Relaxed structures from a DFT study of CF3C(O)CC(CF3)O adsorbed on Cu(111)

They can include metastable forms and reference structures, such as a clean host or a free molecule. Learned potentials proposed many of the starting structures, and made any amorphous part.

A slab (C5Cu100F6O2), relaxed in rev-vdW-DF2 with the first 50 atoms held:
113
Lattice="12.7551 0 0 -6.3776 11.0463 0 0 0 25" pbc="T T F"
Cu 1.275 0.736 6
Cu 3.826 0.736 6
Cu 6.378 0.736 6
Cu 8.929 0.736 6
Cu 11.48 0.736 6
Cu 0 2.946 6
Cu 2.551 2.946 6
Cu 5.102 2.946 6
Cu 7.653 2.946 6
Cu 10.204 2.946 6
Cu -1.276 5.155 6
Cu 1.275 5.155 6
Cu 3.826 5.155 6
Cu 6.378 5.155 6
Cu 8.929 5.155 6
Cu -2.551 7.364 6
Cu 0 7.364 6
Cu 2.551 7.364 6
Cu 5.102 7.364 6
Cu 7.653 7.364 6
Cu -3.827 9.573 6
Cu -1.276 9.573 6
Cu 1.275 9.573 6
Cu 3.826 9.573 6
Cu 6.378 9.573 6
Cu 0 0 8.083
Cu 2.551 0 8.083
Cu 5.102 0 8.083
Cu 7.653 0 8.083
Cu 10.204 0 8.083
Cu -1.276 2.209 8.083
Cu 1.276 2.209 8.083
Cu 3.826 2.209 8.083
Cu 6.378 2.209 8.083
Cu 8.929 2.209 8.083
Cu -2.551 4.418 8.083
Cu 0 4.418 8.083
Cu 2.551 4.418 8.083
Cu 5.102 4.418 8.083
Cu 7.653 4.418 8.083
Cu -3.827 6.628 8.083
Cu -1.276 6.628 8.083
Cu 1.275 6.628 8.083
Cu 3.826 6.628 8.083
Cu 6.378 6.628 8.083
Cu -5.102 8.837 8.083
Cu -2.551 8.837 8.083
Cu 0 8.837 8.083
Cu 2.551 8.837 8.083
Cu 5.102 8.837 8.083
Cu 5.096 1.476 10.148
Cu 10.195 1.472 10.147
Cu 6.369 3.687 10.145
Cu 8.915 3.69 10.14
Cu -2.548 5.896 10.144
Cu 5.098 5.89 10.148
Cu 7.658 5.903 10.139
Cu -3.819 8.108 10.148
Cu -1.275 8.1 10.149
Cu 1.267 8.095 10.144
Cu 3.825 8.093 10.14
Cu 6.388 8.103 10.136
Cu -5.097 10.315 10.138
Cu -2.554 10.32 10.149
Cu 2.545 10.305 10.148
Cu 5.102 10.302 10.138
Cu -0.006 1.481 10.155
Cu 2.549 1.512 10.187
Cu 7.646 1.473 10.15
Cu -1.278 3.679 10.155
Cu 1.263 3.675 10.197
Cu 3.815 3.693 10.179
Cu 0.023 5.87 10.187
Cu 2.545 5.869 10.189
Cu -0.006 10.31 10.151
Cu 1.273 0.707 12.176
Cu 3.824 0.746 12.218
Cu 6.368 0.727 12.217
Cu 8.902 0.723 12.212
Cu 11.43 0.685 12.181
Cu -0.13 2.904 12.218
Cu 5.13 2.928 12.204
Cu 7.639 2.938 12.215
Cu 10.128 2.94 12.189
Cu -1.318 5.172 12.207
Cu 3.941 5.195 12.223
Cu 6.437 5.16 12.186
Cu 8.93 5.166 12.21
Cu -2.554 7.375 12.216
Cu -0.005 7.359 12.215
Cu 2.538 7.396 12.175
Cu 5.136 7.415 12.177
Cu 7.666 7.378 12.208
Cu -3.823 9.579 12.213
Cu -1.283 9.575 12.213
Cu 1.259 9.571 12.213
Cu 3.812 9.568 12.208
Cu 6.382 9.579 12.204
Cu 2.57 2.983 12.326
Cu 1.232 5.118 12.338
C 1.908 4.045 14.016
O 0.041 2.571 14.179
O 3.777 5.514 14.183
C 1.096 3.087 14.664
C 2.73 4.989 14.672
F 1.814 1.056 15.629
F 2.024 6.999 15.69
C 1.558 2.354 15.948
C 2.287 5.696 15.978
F 2.692 2.862 16.479
F 1.163 5.173 16.516
F 0.604 2.363 16.895
F 3.256 5.667 16.908

A slab (C5Cu100F6O2), relaxed in rev-vdW-DF2 with the first 50 atoms held:
113
Lattice="12.7551 0 0 -6.3776 11.0463 0 0 0 25" pbc="T T F"
Cu 1.275 0.736 6
Cu 3.826 0.736 6
Cu 6.378 0.736 6
Cu 8.929 0.736 6
Cu 11.48 0.736 6
Cu 0 2.946 6
Cu 2.551 2.946 6
Cu 5.102 2.946 6
Cu 7.653 2.946 6
Cu 10.204 2.946 6
Cu -1.276 5.155 6
Cu 1.275 5.155 6
Cu 3.826 5.155 6
Cu 6.378 5.155 6
Cu 8.929 5.155 6
Cu -2.551 7.364 6
Cu 0 7.364 6
Cu 2.551 7.364 6
Cu 5.102 7.364 6
Cu 7.653 7.364 6
Cu -3.827 9.573 6
Cu -1.276 9.573 6
Cu 1.275 9.573 6
Cu 3.826 9.573 6
Cu 6.378 9.573 6
Cu 0 0 8.083
Cu 2.551 0 8.083
Cu 5.102 0 8.083
Cu 7.653 0 8.083
Cu 10.204 0 8.083
Cu -1.276 2.209 8.083
Cu 1.276 2.209 8.083
Cu 3.826 2.209 8.083
Cu 6.378 2.209 8.083
Cu 8.929 2.209 8.083
Cu -2.551 4.418 8.083
Cu 0 4.418 8.083
Cu 2.551 4.418 8.083
Cu 5.102 4.418 8.083
Cu 7.653 4.418 8.083
Cu -3.827 6.628 8.083
Cu -1.276 6.628 8.083
Cu 1.275 6.628 8.083
Cu 3.826 6.628 8.083
Cu 6.378 6.628 8.083
Cu -5.102 8.837 8.083
Cu -2.551 8.837 8.083
Cu 0 8.837 8.083
Cu 2.551 8.837 8.083
Cu 5.102 8.837 8.083
Cu 2.552 1.481 10.148
Cu 5.108 1.478 10.14
Cu 7.652 1.478 10.148
Cu 10.195 1.479 10.145
Cu -1.282 3.686 10.148
Cu 3.827 3.692 10.144
Cu -0.01 5.889 10.149
Cu 2.552 5.892 10.149
Cu -1.278 8.094 10.138
Cu 1.273 8.09 10.148
Cu 3.824 8.096 10.144
Cu -5.105 10.318 10.147
Cu -2.545 10.314 10.138
Cu 0.003 10.3 10.136
Cu 2.543 10.3 10.139
Cu 5.088 10.318 10.14
Cu -0.004 1.48 10.15
Cu 1.272 3.687 10.151
Cu 6.394 3.699 10.189
Cu 8.913 3.687 10.18
Cu -2.586 5.873 10.187
Cu 5.132 5.883 10.186
Cu 7.653 5.906 10.196
Cu -3.836 8.102 10.155
Cu 6.378 8.105 10.155
Cu 6.35 0.682 12.177
Cu 8.954 0.683 12.186
Cu 1.273 0.767 12.212
Cu 3.824 0.752 12.208
Cu 11.478 0.753 12.215
Cu 7.675 2.827 12.223
Cu 5.068 2.941 12.175
Cu 10.233 2.931 12.204
Cu 0.003 2.959 12.217
Cu 2.545 2.961 12.213
Cu -1.286 5.152 12.218
Cu 1.27 5.161 12.213
Cu 3.828 5.162 12.215
Cu -2.526 7.382 12.176
Cu -0.004 7.358 12.213
Cu 2.539 7.361 12.216
Cu 5.066 7.393 12.207
Cu 7.624 7.498 12.216
Cu -3.807 9.643 12.181
Cu -1.278 9.567 12.204
Cu 1.27 9.556 12.208
Cu 3.817 9.568 12.21
Cu 6.344 9.643 12.188
Cu 8.906 5.121 12.326
Cu 6.387 5.213 12.337
C 7.655 5.166 14.016
O 7.315 2.812 14.183
O 7.998 7.52 14.177
C 7.248 3.982 14.673
C 8.079 6.349 14.663
F -2.557 6.746 15.624
F 5.159 3.586 15.698
C 8.947 6.317 15.946
C 6.42 4.012 15.981
F 9.077 5.081 16.477
F 6.309 5.247 16.518
F 6.934 3.189 16.91
F 8.462 7.138 16.893

A slab (C5Cu100F6O2), relaxed in rev-vdW-DF2 with the first 50 atoms held:
113
Lattice="12.7551 0 0 -6.3776 11.0463 0 0 0 25" pbc="T T F"
Cu 1.275 0.736 6
Cu 3.826 0.736 6
Cu 6.378 0.736 6
Cu 8.929 0.736 6
Cu 11.48 0.736 6
Cu 0 2.946 6
Cu 2.551 2.946 6
Cu 5.102 2.946 6
Cu 7.653 2.946 6
Cu 10.204 2.946 6
Cu -1.276 5.155 6
Cu 1.275 5.155 6
Cu 3.826 5.155 6
Cu 6.378 5.155 6
Cu 8.929 5.155 6
Cu -2.551 7.364 6
Cu 0 7.364 6
Cu 2.551 7.364 6
Cu 5.102 7.364 6
Cu 7.653 7.364 6
Cu -3.827 9.573 6
Cu -1.276 9.573 6
Cu 1.275 9.573 6
Cu 3.826 9.573 6
Cu 6.378 9.573 6
Cu 0 0 8.083
Cu 2.551 0 8.083
Cu 5.102 0 8.083
Cu 7.653 0 8.083
Cu 10.204 0 8.083
Cu -1.276 2.209 8.083
Cu 1.276 2.209 8.083
Cu 3.826 2.209 8.083
Cu 6.378 2.209 8.083
Cu 8.929 2.209 8.083
Cu -2.551 4.418 8.083
Cu 0 4.418 8.083
Cu 2.551 4.418 8.083
Cu 5.102 4.418 8.083
Cu 7.653 4.418 8.083
Cu -3.827 6.628 8.083
Cu -1.276 6.628 8.083
Cu 1.275 6.628 8.083
Cu 3.826 6.628 8.083
Cu 6.378 6.628 8.083
Cu -5.102 8.837 8.083
Cu -2.551 8.837 8.083
Cu 0 8.837 8.083
Cu 2.551 8.837 8.083
Cu 5.102 8.837 8.083
Cu 0.004 1.462 10.138
Cu 2.544 1.463 10.137
Cu 5.091 1.479 10.14
Cu 7.653 1.482 10.146
Cu 10.214 1.478 10.137
Cu -1.272 3.686 10.142
Cu 1.272 3.687 10.149
Cu 3.816 3.689 10.143
Cu 6.373 3.689 10.149
Cu 8.928 3.688 10.148
Cu -2.551 5.895 10.146
Cu 5.097 5.899 10.146
Cu 6.371 8.099 10.147
Cu -5.101 10.299 10.148
Cu -2.552 10.304 10.141
Cu 5.102 10.303 10.141
Cu 0.012 5.895 10.18
Cu 2.53 5.91 10.192
Cu 7.65 5.895 10.151
Cu -3.823 8.098 10.15
Cu -1.243 8.082 10.189
Cu 1.269 8.117 10.196
Cu 3.795 8.089 10.186
Cu 0.005 10.312 10.156
Cu 2.546 10.315 10.154
Cu 1.273 0.717 12.207
Cu 3.821 0.729 12.207
Cu 11.48 0.731 12.206
Cu 6.351 0.807 12.182
Cu 8.955 0.807 12.186
Cu -0.034 2.89 12.184
Cu 2.569 2.891 12.179
Cu 5.096 2.963 12.212
Cu 7.648 2.977 12.211
Cu 10.197 2.96 12.21
Cu 1.245 5.032 12.227
Cu -1.316 5.138 12.195
Cu 3.849 5.152 12.183
Cu 6.374 5.17 12.217
Cu 8.915 5.167 12.212
Cu -2.549 7.361 12.216
Cu 5.092 7.37 12.215
Cu 7.648 7.37 12.213
Cu -3.831 9.566 12.217
Cu -1.305 9.588 12.182
Cu 3.857 9.602 12.199
Cu 6.381 9.57 12.211
Cu 1.3 9.712 12.218
Cu 0.013 7.319 12.332
Cu 2.532 7.431 12.336
C 1.27 7.377 14.015
O 1.614 5.024 14.188
O 0.922 9.73 14.178
C 1.687 6.196 14.672
C 0.849 8.56 14.665
F -1.261 8.943 15.649
F 3.793 5.812 15.667
C 2.536 6.235 15.967
C -0.004 8.525 15.957
F -0.118 7.29 16.493
F 2.65 7.472 16.499
F 2.039 5.413 16.907
F 0.486 9.352 16.896

A slab (C5Cu100F6O2), relaxed in rev-vdW-DF2 with the first 50 atoms held:
113
Lattice="12.7551 0 0 -6.3776 11.0463 0 0 0 25" pbc="T T F"
Cu 1.275 0.736 6
Cu 3.826 0.736 6
Cu 6.378 0.736 6
Cu 8.929 0.736 6
Cu 11.48 0.736 6
Cu 0 2.946 6
Cu 2.551 2.946 6
Cu 5.102 2.946 6
Cu 7.653 2.946 6
Cu 10.204 2.946 6
Cu -1.276 5.155 6
Cu 1.275 5.155 6
Cu 3.826 5.155 6
Cu 6.378 5.155 6
Cu 8.929 5.155 6
Cu -2.551 7.364 6
Cu 0 7.364 6
Cu 2.551 7.364 6
Cu 5.102 7.364 6
Cu 7.653 7.364 6
Cu -3.827 9.573 6
Cu -1.276 9.573 6
Cu 1.275 9.573 6
Cu 3.826 9.573 6
Cu 6.378 9.573 6
Cu 0 0 8.083
Cu 2.551 0 8.083
Cu 5.102 0 8.083
Cu 7.653 0 8.083
Cu 10.204 0 8.083
Cu -1.276 2.209 8.083
Cu 1.276 2.209 8.083
Cu 3.826 2.209 8.083
Cu 6.378 2.209 8.083
Cu 8.929 2.209 8.083
Cu -2.551 4.418 8.083
Cu 0 4.418 8.083
Cu 2.551 4.418 8.083
Cu 5.102 4.418 8.083
Cu 7.653 4.418 8.083
Cu -3.827 6.628 8.083
Cu -1.276 6.628 8.083
Cu 1.275 6.628 8.083
Cu 3.826 6.628 8.083
Cu 6.378 6.628 8.083
Cu -5.102 8.837 8.083
Cu -2.551 8.837 8.083
Cu 0 8.837 8.083
Cu 2.551 8.837 8.083
Cu 5.102 8.837 8.083
Cu -0.002 1.472 10.148
Cu 2.551 1.473 10.143
Cu 5.101 1.474 10.146
Cu 7.65 1.475 10.143
Cu 10.195 1.471 10.138
Cu -1.28 3.683 10.15
Cu 1.274 3.683 10.15
Cu 3.824 3.683 10.147
Cu -0.003 5.894 10.147
Cu 2.548 5.891 10.148
Cu 5.107 5.892 10.142
Cu -3.84 8.095 10.15
Cu -1.277 8.102 10.142
Cu 1.274 8.103 10.148
Cu 3.824 8.104 10.146
Cu -2.559 10.307 10.149
Cu -0.002 10.312 10.146
Cu 2.548 10.312 10.145
Cu 6.379 3.69 10.153
Cu 8.921 3.703 10.179
Cu -2.57 5.884 10.175
Cu 7.661 5.897 10.179
Cu 6.381 8.108 10.174
Cu -5.12 10.3 10.179
Cu 5.115 10.297 10.178
Cu 3.826 0.74 12.207
Cu 6.369 0.733 12.211
Cu 8.916 0.735 12.208
Cu 1.284 0.766 12.199
Cu 11.464 0.763 12.194
Cu 5.091 2.942 12.21
Cu 7.629 2.918 12.203
Cu 10.212 2.921 12.197
Cu 0.004 2.95 12.214
Cu 2.551 2.95 12.21
Cu -1.249 5.149 12.2
Cu 3.809 5.147 12.21
Cu 6.347 5.147 12.209
Cu 1.276 5.156 12.214
Cu 5.053 7.34 12.174
Cu -2.515 7.389 12.174
Cu 0.004 7.368 12.211
Cu 2.534 7.362 12.213
Cu 7.652 7.368 12.231
Cu -3.807 9.581 12.208
Cu -1.268 9.582 12.21
Cu 1.264 9.576 12.214
Cu 3.787 9.575 12.2
Cu 8.931 5.105 12.301
Cu 6.366 9.621 12.301
O 9.086 5.47 14.24
C 7.632 7.357 14.194
O 6.184 9.248 14.239
C 8.558 6.494 14.794
C 6.707 8.222 14.792
F -2.16 6.978 15.882
F 4.665 7.74 15.876
C -3.488 6.824 16.131
C 5.994 7.891 16.127
F 6.419 6.741 16.692
F -3.916 7.973 16.698
F 9.129 5.83 17.027
F 6.132 8.884 17.024

A slab (C5Cu100F6O2), relaxed in rev-vdW-DF2 with the first 50 atoms held:
113
Lattice="12.7551 0 0 -6.3776 11.0463 0 0 0 25" pbc="T T F"
Cu 1.275 0.736 6
Cu 3.826 0.736 6
Cu 6.378 0.736 6
Cu 8.929 0.736 6
Cu 11.48 0.736 6
Cu 0 2.946 6
Cu 2.551 2.946 6
Cu 5.102 2.946 6
Cu 7.653 2.946 6
Cu 10.204 2.946 6
Cu -1.276 5.155 6
Cu 1.275 5.155 6
Cu 3.826 5.155 6
Cu 6.378 5.155 6
Cu 8.929 5.155 6
Cu -2.551 7.364 6
Cu 0 7.364 6
Cu 2.551 7.364 6
Cu 5.102 7.364 6
Cu 7.653 7.364 6
Cu -3.827 9.573 6
Cu -1.276 9.573 6
Cu 1.275 9.573 6
Cu 3.826 9.573 6
Cu 6.378 9.573 6
Cu 0 0 8.083
Cu 2.551 0 8.083
Cu 5.102 0 8.083
Cu 7.653 0 8.083
Cu 10.204 0 8.083
Cu -1.276 2.209 8.083
Cu 1.276 2.209 8.083
Cu 3.826 2.209 8.083
Cu 6.378 2.209 8.083
Cu 8.929 2.209 8.083
Cu -2.551 4.418 8.083
Cu 0 4.418 8.083
Cu 2.551 4.418 8.083
Cu 5.102 4.418 8.083
Cu 7.653 4.418 8.083
Cu -3.827 6.628 8.083
Cu -1.276 6.628 8.083
Cu 1.275 6.628 8.083
Cu 3.826 6.628 8.083
Cu 6.378 6.628 8.083
Cu -5.102 8.837 8.083
Cu -2.551 8.837 8.083
Cu 0 8.837 8.083
Cu 2.551 8.837 8.083
Cu 5.102 8.837 8.083
Cu 2.54 1.479 10.143
Cu 5.092 1.479 10.14
Cu 1.27 3.682 10.149
Cu 3.832 3.693 10.136
Cu 6.383 3.686 10.141
Cu -2.554 5.889 10.146
Cu -0.001 5.886 10.142
Cu 2.563 5.893 10.138
Cu 5.112 5.896 10.148
Cu -1.281 8.097 10.148
Cu 1.276 8.089 10.137
Cu 3.833 8.103 10.141
Cu 6.376 8.106 10.147
Cu -5.111 10.311 10.146
Cu -2.56 10.31 10.149
Cu -0.008 10.306 10.146
Cu -0.026 1.482 10.191
Cu 7.654 1.467 10.156
Cu 10.187 1.469 10.196
Cu -1.273 3.669 10.18
Cu 8.961 3.662 10.189
Cu 7.658 5.889 10.15
Cu -3.832 8.101 10.151
Cu 2.544 10.312 10.154
Cu 5.096 10.342 10.185
Cu 8.821 0.646 12.218
Cu 1.29 0.717 12.182
Cu 3.809 0.733 12.212
Cu 6.304 0.724 12.182
Cu 0.092 3.033 12.227
Cu 2.609 2.957 12.179
Cu 5.107 2.954 12.207
Cu 7.626 2.963 12.183
Cu -1.281 5.197 12.196
Cu 1.307 5.212 12.184
Cu 3.842 5.167 12.207
Cu 6.382 5.161 12.216
Cu 8.933 5.153 12.217
Cu -2.568 7.369 12.212
Cu -0.016 7.362 12.21
Cu 2.556 7.366 12.206
Cu 5.108 7.362 12.211
Cu 7.647 7.364 12.213
Cu 1.227 9.515 12.186
Cu 3.817 9.531 12.198
Cu -3.841 9.568 12.217
Cu -1.305 9.562 12.211
Cu 6.368 9.578 12.215
Cu 11.413 0.716 12.332
Cu 10.252 2.954 12.335
C 10.836 1.827 14.014
O 8.622 0.956 14.18
O 0.292 2.701 14.184
C 9.602 1.601 14.666
C -0.686 2.053 14.668
F 0.699 0.417 15.658
F 8.217 3.236 15.656
C -0.294 1.296 15.962
C 9.209 2.357 15.96
F 11.446 0.58 16.494
F 10.224 3.073 16.493
F 8.742 1.518 16.9
F 0.173 2.135 16.902
